Relaxed structures from a DFT study of H at the coincidence interface of Mo(110) with Ti-terminated TiN(111)

They can include metastable forms and reference structures, such as a clean host or a free molecule. Learned potentials proposed many of the starting structures, and made any amorphous part.

A periodic cell (HMo84N39Ti52), relaxed in r2SCAN with the first 40 atoms held:
176
Lattice="7.2762 2.5725 0 -1.819 12.8626 0 1.4082 1.3979 23.1221" pbc="T T T"
N 3.259 3.461 18.85
N 6.189 3.461 18.849
N 0.016 13.747 18.849
N 1.681 6.017 18.855
N 4.643 6.024 18.851
N 7.595 6.029 18.851
N 3.031 8.578 18.867
N 5.992 8.583 18.862
N 7.358 11.148 18.868
N 1.496 11.155 18.86
N 4.421 11.15 18.865
N 2.935 13.741 18.851
N 5.852 13.734 18.855
Ti 1.846 2.611 20.042
Ti 4.768 2.605 20.049
Ti 3.209 5.189 20.025
Ti 6.176 5.189 20.032
Ti 1.546 7.737 20.031
Ti 4.521 7.745 20.024
Ti 7.502 7.755 20.022
Ti 2.92 10.304 20.05
Ti 5.861 10.306 20.041
Ti -0.001 10.304 20.053
Ti 1.472 12.885 20.053
Ti 4.369 12.88 20.054
Ti 5.852 15.462 20.052
Mo 3.229 3.897 22.427
Mo 5.931 3.897 22.409
Mo 2.426 6.517 22.389
Mo 5.132 6.501 22.402
Mo 7.82 6.482 22.423
Mo 1.534 9.121 22.399
Mo 4.26 9.118 22.399
Mo 6.982 9.105 22.392
Mo 0.562 11.66 22.371
Mo 3.323 11.675 22.378
Mo 6.073 11.687 22.39
Mo -0.437 14.193 22.389
Mo 2.311 14.204 22.375
Mo 5.072 14.217 22.37
Mo 0.963 1.245 1.495
Mo 0.066 3.825 1.522
Mo 2.785 3.823 1.516
Mo 5.51 3.82 1.504
Mo 1.904 6.398 1.507
Mo 4.624 6.398 1.52
Mo 0.988 8.977 1.471
Mo 3.723 8.974 1.479
Mo 6.454 8.972 1.492
Mo 0.059 11.545 1.467
Mo 2.792 11.549 1.465
Mo 5.529 11.55 1.467
Mo 1.873 14.109 1.483
Mo 4.603 14.113 1.473
Mo 1.895 2.538 3.723
Mo 4.619 2.539 3.717
Mo 0.985 5.113 3.722
Mo 3.716 5.111 3.724
Mo 6.445 5.11 3.726
Mo 0.077 7.688 3.705
Mo 2.803 7.688 3.711
Mo 5.531 7.687 3.716
Mo -0.833 10.26 3.695
Mo 1.898 10.259 3.695
Mo 4.626 10.26 3.7
Mo 0.979 12.831 3.705
Mo 3.712 12.832 3.698
Mo 5.526 15.404 3.71
Mo 1.905 6.4 5.943
Mo 0.993 8.976 5.931
Mo 3.723 8.975 5.934
Mo 6.452 8.973 5.94
Mo 0.088 11.553 5.934
Mo 2.811 11.553 5.932
Mo 5.539 11.552 5.928
Mo 4.638 14.123 5.944
Mo 0.997 1.258 5.958
Mo 0.082 3.829 5.956
Mo 2.81 3.83 5.96
Mo 5.54 3.831 5.96
Mo 4.63 6.401 5.951
Mo 1.909 14.122 5.95
Mo 0.086 7.689 8.133
Mo -0.802 10.272 8.145
Mo 1.92 10.267 8.137
Mo 4.638 10.265 8.129
Mo 1.914 2.542 8.194
Mo 4.647 2.546 8.189
Mo 0.986 5.112 8.18
Mo 3.719 5.111 8.187
Mo 6.455 5.112 8.191
Mo 2.806 7.691 8.155
Mo 5.532 7.687 8.166
Mo 1.016 12.843 8.174
Mo 3.745 12.849 8.154
Mo 5.561 15.416 8.18
Mo 2.856 11.586 10.347
Mo 5.607 11.578 10.325
Mo 1.05 1.274 10.411
Mo 2.797 3.817 10.406
Mo 5.56 3.832 10.412
Mo 1.848 6.363 10.38
Mo 4.579 6.365 10.387
Mo 7.319 6.376 10.396
Mo 3.682 8.945 10.379
Mo 6.41 8.942 10.381
Mo 0.99 8.978 10.383
Mo 0.176 11.592 10.368
Mo 1.99 14.15 10.404
Mo 4.732 14.165 10.379
H 4.328 11.202 11.719
Ti 1.811 2.601 12.728
Ti 4.707 2.597 12.73
Ti 0.338 5.182 12.735
Ti 3.272 5.18 12.729
Ti 6.186 5.179 12.728
Ti 4.66 7.75 12.747
Ti 1.412 12.878 12.736
Ti 5.785 15.454 12.73
Ti 1.688 7.74 12.758
Ti 0.019 10.297 12.755
Ti 2.976 10.287 12.785
Ti 5.974 10.306 12.765
Ti 4.342 12.871 12.752
N 3.254 1.739 13.931
N 1.772 4.331 13.916
N 4.695 4.325 13.921
N 7.612 4.318 13.926
N 0.211 6.902 13.914
N 3.171 6.906 13.911
N 6.116 6.907 13.912
N 1.547 9.455 13.939
N 4.522 9.466 13.929
N 0.001 12.021 13.935
N 2.932 12.022 13.941
N 5.88 12.026 13.936
N 4.353 14.601 13.934
Ti 3.22 3.465 15.128
Ti 6.145 3.462 15.127
Ti 1.697 6.044 15.133
Ti 4.634 6.044 15.13
Ti 7.568 6.042 15.129
Ti 0.127 8.602 15.143
Ti 3.08 8.609 15.141
Ti 6.027 8.615 15.135
Ti 1.501 11.17 15.137
Ti 4.452 11.17 15.145
Ti -0.026 13.746 15.127
Ti 2.904 13.741 15.128
Ti 5.838 13.742 15.13
N 1.789 2.599 16.385
N 4.717 2.598 16.388
N 3.195 5.17 16.382
N 6.133 5.171 16.383
N 1.623 7.74 16.393
N 4.576 7.741 16.388
N 7.525 7.742 16.383
N 0.059 10.311 16.4
N 3.001 10.311 16.402
N 5.948 10.311 16.399
N 1.473 12.885 16.396
N 4.402 12.884 16.398
N 5.823 15.459 16.392
Ti 1.746 4.311 17.647
Ti 3.119 6.873 17.643
Ti 6.073 6.878 17.644
Ti 4.5 9.436 17.649
Ti 7.446 9.44 17.645
Ti 4.692 4.314 17.651
Ti 7.631 4.314 17.654
Ti 1.56 9.437 17.651
Ti 0.045 12.021 17.654
Ti 2.972 12.016 17.654
Ti 5.901 12.013 17.653
Ti 1.468 14.603 17.656
Ti 4.396 14.598 17.654

A periodic cell (HMo84N39Ti52), relaxed in r2SCAN with the first 40 atoms held:
176
Lattice="7.2762 2.5725 0 -1.819 12.8626 0 1.4082 1.3979 23.1221" pbc="T T T"
N 3.259 3.461 18.85
N 6.189 3.461 18.849
N 0.016 13.747 18.849
N 1.681 6.017 18.855
N 4.643 6.024 18.851
N 7.595 6.029 18.851
N 3.031 8.578 18.867
N 5.992 8.583 18.862
N 7.358 11.148 18.868
N 1.496 11.155 18.86
N 4.421 11.15 18.865
N 2.935 13.741 18.851
N 5.852 13.734 18.855
Ti 1.846 2.611 20.042
Ti 4.768 2.605 20.049
Ti 3.209 5.189 20.025
Ti 6.176 5.189 20.032
Ti 1.546 7.737 20.031
Ti 4.521 7.745 20.024
Ti 7.502 7.755 20.022
Ti 2.92 10.304 20.05
Ti 5.861 10.306 20.041
Ti -0.001 10.304 20.053
Ti 1.472 12.885 20.053
Ti 4.369 12.88 20.054
Ti 5.852 15.462 20.052
Mo 3.229 3.897 22.427
Mo 5.931 3.897 22.409
Mo 2.426 6.517 22.389
Mo 5.132 6.501 22.402
Mo 7.82 6.482 22.423
Mo 1.534 9.121 22.399
Mo 4.26 9.118 22.399
Mo 6.982 9.105 22.392
Mo 0.562 11.66 22.371
Mo 3.323 11.675 22.378
Mo 6.073 11.687 22.39
Mo -0.437 14.193 22.389
Mo 2.311 14.204 22.375
Mo 5.072 14.217 22.37
Mo 0.958 1.244 1.493
Mo 0.06 3.823 1.523
Mo 2.78 3.822 1.516
Mo 5.505 3.818 1.503
Mo 1.899 6.396 1.506
Mo 4.619 6.396 1.519
Mo 0.984 8.976 1.471
Mo 3.718 8.973 1.48
Mo 6.449 8.97 1.492
Mo 0.054 11.543 1.466
Mo 2.788 11.548 1.464
Mo 5.524 11.549 1.466
Mo 1.869 14.107 1.483
Mo 4.599 14.111 1.473
Mo 1.886 2.535 3.721
Mo 4.611 2.537 3.715
Mo 0.977 5.111 3.721
Mo 3.707 5.109 3.724
Mo 6.436 5.108 3.725
Mo 0.068 7.685 3.704
Mo 2.794 7.685 3.711
Mo 5.522 7.685 3.717
Mo -0.842 10.256 3.695
Mo 1.889 10.257 3.696
Mo 4.617 10.257 3.699
Mo 0.97 12.829 3.703
Mo 3.702 12.829 3.697
Mo 5.518 15.4 3.71
Mo 1.891 6.397 5.944
Mo 0.979 8.974 5.932
Mo 3.711 8.971 5.935
Mo 6.44 8.969 5.937
Mo 0.073 11.548 5.935
Mo 2.798 11.548 5.93
Mo 5.526 11.549 5.927
Mo 1.895 14.117 5.948
Mo 4.623 14.119 5.942
Mo 0.983 1.254 5.954
Mo 0.07 3.825 5.954
Mo 2.799 3.826 5.958
Mo 5.529 3.826 5.958
Mo 4.617 6.397 5.95
Mo 0.062 7.687 8.141
Mo -0.826 10.266 8.143
Mo 1.901 10.264 8.132
Mo 4.622 10.26 8.131
Mo 1.9 2.537 8.19
Mo 4.631 2.542 8.187
Mo 0.974 5.106 8.179
Mo 3.708 5.106 8.183
Mo 6.442 5.105 8.19
Mo 2.786 7.684 8.15
Mo 5.522 7.68 8.162
Mo 0.995 12.84 8.165
Mo 3.725 12.841 8.158
Mo 5.543 15.41 8.179
Mo 2.849 11.601 10.338
Mo 1.036 1.272 10.408
Mo 2.788 3.814 10.407
Mo 5.549 3.83 10.41
Mo 1.832 6.34 10.368
Mo 4.567 6.36 10.385
Mo 7.306 6.371 10.396
Mo 6.401 8.94 10.384
Mo 0.907 8.977 10.362
Mo 3.724 8.951 10.352
Mo 0.15 11.59 10.364
Mo 5.521 11.566 10.369
Mo 1.97 14.147 10.402
Mo 4.712 14.157 10.384
H 2.347 9 11.583
Ti 1.811 2.599 12.729
Ti 4.706 2.596 12.73
Ti 0.344 5.173 12.735
Ti 3.273 5.181 12.729
Ti 6.186 5.175 12.727
Ti 1.419 12.875 12.734
Ti 4.353 12.874 12.744
Ti 5.786 15.453 12.731
Ti 1.678 7.724 12.78
Ti 4.675 7.746 12.751
Ti 0.02 10.298 12.758
Ti 3.012 10.317 12.78
Ti 5.992 10.306 12.762
N 3.255 1.738 13.931
N 1.775 4.327 13.918
N 4.696 4.323 13.922
N 7.615 4.316 13.927
N 0.213 6.895 13.922
N 3.177 6.907 13.915
N 6.12 6.904 13.914
N 1.566 9.464 13.937
N 4.53 9.466 13.923
N 0.006 12.021 13.935
N 2.942 12.031 13.938
N 5.885 12.027 13.936
N 4.356 14.597 13.934
Ti 3.222 3.463 15.129
Ti 6.147 3.46 15.128
Ti 1.7 6.04 15.137
Ti 4.636 6.042 15.131
Ti 7.569 6.04 15.129
Ti 0.133 8.607 15.143
Ti 3.085 8.61 15.145
Ti 6.034 8.616 15.138
Ti 1.509 11.169 15.136
Ti 4.461 11.173 15.14
Ti -0.021 13.743 15.126
Ti 2.907 13.741 15.127
Ti 5.843 13.742 15.131
N 1.791 2.598 16.385
N 4.719 2.598 16.389
N 3.197 5.169 16.384
N 6.135 5.171 16.383
N 1.627 7.74 16.394
N 4.579 7.74 16.389
N 7.528 7.74 16.385
N 0.063 10.312 16.401
N 3.005 10.312 16.4
N 5.952 10.313 16.398
N 1.475 12.885 16.396
N 4.405 12.884 16.399
N 5.825 15.459 16.392
Ti 1.747 4.31 17.648
Ti 3.121 6.873 17.644
Ti 6.073 6.878 17.643
Ti 4.501 9.437 17.649
Ti 7.447 9.44 17.644
Ti 4.692 4.314 17.652
Ti 7.632 4.314 17.655
Ti 1.562 9.437 17.651
Ti 0.047 12.021 17.654
Ti 2.973 12.016 17.653
Ti 5.903 12.012 17.652
Ti 1.469 14.603 17.656
Ti 4.397 14.598 17.655

A slab (HMo84N39Ti52, net moment 7.1 μB), relaxed in r2SCAN with the first 40 atoms held:
176
Lattice="7.2762 2.5725 0 -1.819 12.8626 0 0 0 33.65" pbc="T T F"
N 1.835 0.884 12.577
N 0.319 3.456 12.578
N 3.259 3.461 12.578
N 6.189 3.461 12.577
N 1.681 6.017 12.583
N 4.643 6.024 12.578
N 0.082 8.575 12.595
N 3.031 8.578 12.595
N 5.992 8.583 12.59
N -1.424 11.161 12.583
N 1.496 11.155 12.588
N 4.421 11.15 12.592
N 2.935 13.741 12.579
Ti 1.846 2.611 13.77
Ti 4.768 2.605 13.777
Ti 0.226 5.182 13.75
Ti 3.209 5.189 13.752
Ti 6.176 5.189 13.76
Ti 1.546 7.737 13.759
Ti 4.521 7.745 13.751
Ti -0.001 10.304 13.781
Ti 2.92 10.304 13.777
Ti 5.861 10.306 13.769
Ti -1.424 12.889 13.78
Ti 1.472 12.885 13.781
Ti 4.369 12.88 13.781
Mo 1.382 1.33 16.116
Mo 5.931 3.897 16.137
Mo -0.294 6.532 16.12
Mo 2.426 6.517 16.117
Mo 5.132 6.501 16.129
Mo -1.203 9.114 16.118
Mo 1.534 9.121 16.127
Mo 4.26 9.118 16.127
Mo 0.562 11.66 16.099
Mo 3.323 11.675 16.106
Mo 2.311 14.204 16.103
Mo 5.072 14.217 16.098
Mo 0.544 3.909 16.151
Mo 3.229 3.897 16.155
H 1.567 11.185 5.499
Ti 1.796 2.6 6.501
Ti 4.728 2.601 6.502
Ti 0.253 5.176 6.496
Ti 3.191 5.178 6.498
Ti 6.132 5.178 6.494
Ti 1.65 7.743 6.497
Ti 4.582 7.753 6.499
Ti 0.113 10.329 6.507
Ti 3.033 10.329 6.504
Ti 5.98 10.328 6.506
Ti -1.429 12.897 6.502
Ti 1.509 12.883 6.503
Ti 4.457 12.899 6.504
N 0.341 1.746 7.635
N 3.277 1.755 7.637
N 1.742 4.317 7.633
N 4.68 4.318 7.633
N 0.194 6.888 7.633
N 3.137 6.888 7.635
N 6.076 6.892 7.631
N 1.591 9.457 7.637
N 4.54 9.454 7.637
N 0.054 12.034 7.64
N 2.995 12.033 7.639
N 5.921 12.026 7.642
N 4.395 14.607 7.638
Ti 0.289 3.458 8.849
Ti 1.827 0.886 8.854
Ti 3.228 3.458 8.852
Ti 6.164 3.459 8.853
Ti 1.683 6.031 8.853
Ti 4.626 6.032 8.85
Ti 0.135 8.598 8.855
Ti 3.078 8.6 8.853
Ti 6.016 8.6 8.852
Ti -1.4 11.168 8.858
Ti 1.535 11.169 8.865
Ti 4.474 11.166 8.854
Ti 2.937 13.746 8.853
N 1.788 2.6 10.113
N 4.723 2.6 10.115
N 0.241 5.168 10.113
N 3.186 5.169 10.113
N 6.127 5.172 10.112
N 1.625 7.739 10.117
N 4.571 7.739 10.114
N 0.079 10.31 10.122
N 3.017 10.309 10.122
N 5.958 10.309 10.12
N -1.44 12.889 10.116
N 1.49 12.887 10.12
N 4.42 12.885 10.119
Ti 0.354 1.742 11.385
Ti 3.289 1.742 11.386
Ti 1.743 4.31 11.379
Ti 4.69 4.314 11.383
Ti 0.168 6.869 11.377
Ti 3.117 6.873 11.374
Ti 6.071 6.878 11.376
Ti 1.562 9.439 11.38
Ti 4.499 9.439 11.378
Ti 0.049 12.024 11.384
Ti 2.977 12.02 11.382
Ti 5.905 12.016 11.381
Ti 4.4 14.601 11.384
Mo 2.362 2.641 18.341
Mo 5.092 2.641 18.331
Mo 0.578 7.796 18.343
Mo -0.346 10.374 18.319
Mo 2.39 10.373 18.323
Mo 5.123 10.371 18.331
Mo -1.272 12.934 18.322
Mo 1.461 12.939 18.317
Mo 4.195 12.944 18.316
Mo -0.368 2.644 18.351
Mo 1.465 5.223 18.371
Mo 4.184 5.221 18.363
Mo 3.304 7.796 18.357
Mo 6.023 7.796 18.369
Mo 1.462 1.358 20.56
Mo 0.56 3.93 20.572
Mo 3.287 3.929 20.569
Mo 6.012 3.93 20.565
Mo -0.352 6.512 20.569
Mo 2.377 6.51 20.572
Mo 5.107 6.506 20.573
Mo -1.257 9.083 20.556
Mo 1.47 9.084 20.56
Mo 4.197 9.085 20.565
Mo 0.56 11.652 20.552
Mo 3.291 11.653 20.553
Mo 2.373 14.222 20.556
Mo 5.104 14.223 20.553
Mo -0.35 2.648 22.801
Mo 2.378 2.647 22.799
Mo 5.107 2.647 22.796
Mo 1.469 5.222 22.801
Mo 4.197 5.221 22.802
Mo 0.558 7.795 22.798
Mo 3.287 7.795 22.799
Mo 6.016 7.794 22.8
Mo -0.352 10.366 22.791
Mo 2.377 10.367 22.793
Mo 5.105 10.367 22.796
Mo -1.26 12.936 22.794
Mo 1.468 12.937 22.792
Mo 4.196 12.938 22.791
Mo 1.47 1.36 25.035
Mo 0.559 3.933 25.04
Mo 3.289 3.932 25.039
Mo 6.018 3.932 25.037
Mo -0.353 6.508 25.04
Mo 2.377 6.507 25.04
Mo 5.106 6.506 25.041
Mo -1.262 9.082 25.034
Mo 1.466 9.082 25.036
Mo 4.195 9.082 25.038
Mo 0.559 11.652 25.032
Mo 3.286 11.654 25.033
Mo 2.378 14.223 25.034
Mo 5.106 14.224 25.032
Mo -0.346 2.648 27.162
Mo 2.381 2.648 27.163
Mo 5.109 2.647 27.162
Mo 1.469 5.221 27.162
Mo 4.2 5.221 27.163
Mo 0.555 7.794 27.162
Mo 3.285 7.794 27.162
Mo 6.015 7.794 27.162
Mo -0.354 10.366 27.161
Mo 2.373 10.366 27.161
Mo 5.102 10.367 27.161
Mo -1.258 12.937 27.161
Mo 1.468 12.938 27.16
Mo 4.195 12.938 27.16

A slab (HMo84N39Ti52, net moment 7.1 μB), relaxed in r2SCAN with the first 40 atoms held:
176
Lattice="7.2762 2.5725 0 -1.819 12.8626 0 0 0 33.65" pbc="T T F"
N 1.835 0.884 12.577
N 0.319 3.456 12.578
N 3.259 3.461 12.578
N 6.189 3.461 12.577
N 1.681 6.017 12.583
N 4.643 6.024 12.578
N 0.082 8.575 12.595
N 3.031 8.578 12.595
N 5.992 8.583 12.59
N -1.424 11.161 12.583
N 1.496 11.155 12.588
N 4.421 11.15 12.592
N 2.935 13.741 12.579
Ti 1.846 2.611 13.77
Ti 4.768 2.605 13.777
Ti 0.226 5.182 13.75
Ti 3.209 5.189 13.752
Ti 6.176 5.189 13.76
Ti 1.546 7.737 13.759
Ti 4.521 7.745 13.751
Ti -0.001 10.304 13.781
Ti 2.92 10.304 13.777
Ti 5.861 10.306 13.769
Ti -1.424 12.889 13.78
Ti 1.472 12.885 13.781
Ti 4.369 12.88 13.781
Mo 1.382 1.33 16.116
Mo 5.931 3.897 16.137
Mo -0.294 6.532 16.12
Mo 2.426 6.517 16.117
Mo 5.132 6.501 16.129
Mo -1.203 9.114 16.118
Mo 1.534 9.121 16.127
Mo 4.26 9.118 16.127
Mo 0.562 11.66 16.099
Mo 3.323 11.675 16.106
Mo 2.311 14.204 16.103
Mo 5.072 14.217 16.098
Mo 0.544 3.909 16.151
Mo 3.229 3.897 16.155
H 5.926 12.033 5.344
Ti 1.798 2.605 6.499
Ti 4.74 2.594 6.5
Ti 0.247 5.189 6.5
Ti 3.192 5.177 6.496
Ti 6.132 5.179 6.499
Ti 1.644 7.75 6.502
Ti 4.593 7.763 6.5
Ti 0.07 10.303 6.492
Ti 3.029 10.322 6.502
Ti 5.98 10.363 6.491
Ti -1.429 12.892 6.501
Ti 1.515 12.882 6.501
Ti 4.477 12.871 6.493
N 0.343 1.744 7.633
N 3.281 1.74 7.631
N 1.739 4.319 7.63
N 4.681 4.316 7.63
N 0.191 6.892 7.633
N 3.138 6.891 7.63
N 6.078 6.893 7.633
N 1.587 9.46 7.635
N 4.53 9.465 7.63
N 0.056 12.03 7.632
N 2.994 12.031 7.636
N 4.397 14.601 7.634
N 5.929 12.031 7.705
Ti 0.291 3.459 8.85
Ti 3.229 3.458 8.849
Ti 4.624 6.031 8.85
Ti 1.826 0.884 8.852
Ti 6.166 3.459 8.851
Ti 1.683 6.029 8.851
Ti 0.145 8.591 8.867
Ti 3.076 8.598 8.851
Ti 6.016 8.603 8.853
Ti -1.401 11.182 8.865
Ti 1.533 11.169 8.854
Ti 4.462 11.162 8.865
Ti 2.941 13.744 8.854
N 1.789 2.6 10.112
N 4.723 2.599 10.114
N 0.241 5.168 10.112
N 3.186 5.169 10.111
N 6.127 5.171 10.11
N 1.627 7.736 10.12
N 4.571 7.74 10.113
N 0.079 10.311 10.124
N 3.014 10.308 10.123
N 5.957 10.309 10.123
N -1.44 12.891 10.119
N 1.49 12.887 10.118
N 4.421 12.885 10.122
Ti 0.354 1.742 11.384
Ti 3.288 1.742 11.385
Ti 1.744 4.31 11.379
Ti 4.69 4.313 11.382
Ti 0.167 6.867 11.378
Ti 3.117 6.874 11.374
Ti 6.07 6.877 11.376
Ti 1.563 9.442 11.381
Ti 4.501 9.438 11.38
Ti 0.051 12.024 11.384
Ti 2.976 12.021 11.383
Ti 5.905 12.016 11.382
Ti 4.399 14.601 11.386
Mo 2.362 2.641 18.342
Mo 5.093 2.642 18.331
Mo 0.579 7.797 18.343
Mo -0.346 10.374 18.319
Mo 2.39 10.374 18.323
Mo 5.124 10.372 18.331
Mo -1.271 12.935 18.322
Mo 1.461 12.94 18.317
Mo 4.195 12.944 18.316
Mo -0.367 2.645 18.351
Mo 1.465 5.224 18.371
Mo 4.184 5.222 18.363
Mo 3.304 7.797 18.357
Mo 6.024 7.797 18.369
Mo 1.463 1.36 20.56
Mo 0.561 3.932 20.572
Mo 3.287 3.931 20.569
Mo 6.012 3.931 20.565
Mo -0.351 6.514 20.569
Mo 2.378 6.511 20.572
Mo 5.109 6.508 20.573
Mo -1.256 9.084 20.556
Mo 1.471 9.086 20.56
Mo 4.197 9.086 20.565
Mo 0.561 11.653 20.552
Mo 3.292 11.655 20.553
Mo 2.374 14.223 20.556
Mo 5.105 14.224 20.553
Mo 2.38 2.649 22.799
Mo 5.109 2.649 22.796
Mo -0.349 2.65 22.802
Mo 1.47 5.224 22.801
Mo 4.198 5.223 22.802
Mo 0.56 7.797 22.798
Mo 3.289 7.797 22.799
Mo 6.017 7.797 22.8
Mo -0.351 10.368 22.791
Mo 2.378 10.369 22.793
Mo 5.107 10.369 22.796
Mo -1.259 12.939 22.794
Mo 1.469 12.939 22.792
Mo 4.197 12.94 22.791
Mo 1.471 1.362 25.035
Mo 0.561 3.935 25.041
Mo 3.291 3.935 25.039
Mo 6.019 3.935 25.037
Mo -0.351 6.511 25.04
Mo 2.378 6.51 25.041
Mo 5.108 6.509 25.041
Mo -1.261 9.084 25.035
Mo 1.467 9.085 25.036
Mo 4.196 9.084 25.038
Mo 0.56 11.655 25.032
Mo 3.288 11.656 25.033
Mo 2.38 14.226 25.034
Mo 5.108 14.227 25.033
Mo 5.111 2.65 27.162
Mo -0.346 2.651 27.163
Mo 2.383 2.65 27.163
Mo 1.471 5.224 27.163
Mo 4.201 5.224 27.163
Mo 0.557 7.797 27.162
Mo 3.287 7.797 27.162
Mo 6.017 7.797 27.163
Mo -0.352 10.369 27.161
Mo 2.376 10.37 27.161
Mo 5.104 10.37 27.162
Mo -1.257 12.94 27.161
Mo 1.47 12.94 27.161
Mo 4.197 12.94 27.161

A slab (HMo84N39Ti52, net moment 8.1 μB), relaxed in r2SCAN with the first 40 atoms held:
176
Lattice="7.2762 2.5725 0 -1.819 12.8626 0 0 0 33.65" pbc="T T F"
N 1.835 0.884 12.577
N 0.319 3.456 12.578
N 3.259 3.461 12.578
N 6.189 3.461 12.577
N 1.681 6.017 12.583
N 4.643 6.024 12.578
N 0.082 8.575 12.595
N 3.031 8.578 12.595
N 5.992 8.583 12.59
N -1.424 11.161 12.583
N 1.496 11.155 12.588
N 4.421 11.15 12.592
N 2.935 13.741 12.579
Ti 1.846 2.611 13.77
Ti 4.768 2.605 13.777
Ti 0.226 5.182 13.75
Ti 3.209 5.189 13.752
Ti 6.176 5.189 13.76
Ti 1.546 7.737 13.759
Ti 4.521 7.745 13.751
Ti -0.001 10.304 13.781
Ti 2.92 10.304 13.777
Ti 5.861 10.306 13.769
Ti -1.424 12.889 13.78
Ti 1.472 12.885 13.781
Ti 4.369 12.88 13.781
Mo 1.382 1.33 16.116
Mo 5.931 3.897 16.137
Mo -0.294 6.532 16.12
Mo 2.426 6.517 16.117
Mo 5.132 6.501 16.129
Mo -1.203 9.114 16.118
Mo 1.534 9.121 16.127
Mo 4.26 9.118 16.127
Mo 0.562 11.66 16.099
Mo 3.323 11.675 16.106
Mo 2.311 14.204 16.103
Mo 5.072 14.217 16.098
Mo 0.544 3.909 16.151
Mo 3.229 3.897 16.155
Ti 1.795 2.604 6.5
Ti 4.732 2.603 6.501
Ti 0.252 5.179 6.499
Ti 3.193 5.178 6.499
Ti 6.132 5.177 6.5
Ti 1.647 7.751 6.5
Ti 4.588 7.751 6.5
Ti 0.105 10.322 6.502
Ti 3.043 10.323 6.502
Ti 5.983 10.323 6.502
Ti -1.427 12.893 6.501
Ti 1.509 12.893 6.502
Ti 4.445 12.894 6.502
N 0.342 1.745 7.635
N 3.278 1.745 7.637
N 1.742 4.319 7.634
N 4.68 4.318 7.634
N 0.196 6.888 7.636
N 3.137 6.89 7.635
N 6.078 6.891 7.634
N 1.591 9.459 7.639
N 4.531 9.46 7.637
N 0.055 12.033 7.64
N 2.991 12.032 7.64
N 5.929 12.031 7.64
N 4.395 14.606 7.639
Ti 1.824 0.884 8.855
Ti 0.289 3.459 8.851
Ti 3.228 3.459 8.852
Ti 6.165 3.458 8.854
Ti 1.683 6.029 8.852
Ti 4.625 6.031 8.851
Ti 0.136 8.598 8.857
Ti 3.076 8.599 8.855
Ti 6.017 8.601 8.854
Ti -1.401 11.171 8.857
Ti 1.536 11.17 8.858
Ti 4.473 11.169 8.858
Ti 2.94 13.745 8.856
N 1.789 2.6 10.114
N 4.723 2.6 10.116
N 0.242 5.168 10.114
N 3.186 5.169 10.113
N 6.127 5.171 10.113
N 1.625 7.738 10.118
N 4.571 7.739 10.115
N 0.079 10.311 10.122
N 3.017 10.31 10.122
N 5.958 10.31 10.121
N -1.441 12.889 10.118
N 1.49 12.887 10.12
N 4.422 12.885 10.121
Ti 0.354 1.742 11.386
Ti 3.289 1.742 11.386
Ti 1.744 4.31 11.38
Ti 4.69 4.313 11.383
Ti 0.168 6.869 11.377
Ti 3.118 6.873 11.375
Ti 6.07 6.878 11.376
Ti 1.562 9.44 11.381
Ti 4.5 9.439 11.379
Ti 0.05 12.024 11.383
Ti 2.976 12.02 11.382
Ti 5.905 12.016 11.381
Ti 4.4 14.601 11.385
Mo 2.363 2.642 18.342
Mo 5.094 2.642 18.331
Mo 0.579 7.798 18.344
Mo -0.345 10.375 18.319
Mo 2.39 10.375 18.324
Mo 5.125 10.373 18.331
Mo -1.27 12.935 18.322
Mo 1.462 12.94 18.317
Mo 4.196 12.945 18.317
Mo -0.366 2.646 18.351
Mo 1.465 5.225 18.371
Mo 4.185 5.222 18.364
Mo 3.304 7.798 18.357
Mo 6.024 7.799 18.369
Mo 1.465 1.36 20.56
Mo 0.562 3.934 20.572
Mo 3.289 3.932 20.568
Mo 6.014 3.932 20.564
Mo -0.35 6.515 20.569
Mo 2.379 6.513 20.572
Mo 5.109 6.509 20.572
Mo -1.256 9.085 20.558
Mo 1.472 9.088 20.562
Mo 4.198 9.089 20.567
Mo 0.562 11.654 20.554
Mo 3.292 11.657 20.555
Mo 2.375 14.223 20.557
Mo 5.107 14.225 20.554
Mo -0.348 2.653 22.799
Mo 2.382 2.651 22.799
Mo 5.109 2.651 22.795
Mo 1.472 5.225 22.799
Mo 4.2 5.225 22.8
Mo 0.561 7.8 22.798
Mo 3.29 7.799 22.799
Mo 6.019 7.799 22.8
Mo -0.349 10.371 22.793
Mo 2.378 10.371 22.797
Mo 5.108 10.372 22.797
Mo -1.257 12.94 22.793
Mo 1.472 12.94 22.797
Mo 4.199 12.942 22.795
Mo 1.469 1.366 25.031
Mo 0.562 3.937 25.039
Mo 3.29 3.937 25.037
Mo 6.02 3.934 25.034
Mo -0.349 6.514 25.037
Mo 2.38 6.512 25.037
Mo 5.111 6.51 25.04
Mo -1.256 9.088 25.038
Mo 1.472 9.081 25.034
Mo 4.2 9.085 25.04
Mo 0.561 11.658 25.04
Mo 3.292 11.658 25.043
Mo 2.378 14.227 25.041
Mo 5.113 14.233 25.029
Mo -0.342 2.651 27.163
Mo 2.383 2.655 27.166
Mo 5.101 2.656 27.16
Mo 1.476 5.232 27.163
Mo 4.205 5.224 27.16
Mo 0.577 7.802 27.164
Mo 3.293 7.805 27.167
Mo 6.027 7.793 27.166
Mo 5.138 10.349 27.16
Mo -0.362 10.369 27.16
Mo 2.394 10.359 27.191
Mo -1.263 12.936 27.16
Mo 4.207 12.937 27.19
Mo 1.45 12.957 27.177
H 2.756 12.029 28.264
